Relaxed crystal structures

Hg3CdTe4 (I-42m), relaxed in r2SCAN+rVV10:
{"group": "I-42m", "cell": {"a": 6.527, "c": 13.058}, "sites": [["Hg", "2a", 0, 0, 0], ["Hg", "4d", 0, 0.5, 0.25], ["Cd", "2b", 0, 0, 0.5], ["Te", "8i", 0.2497, 0.2497, 0.3752]]}
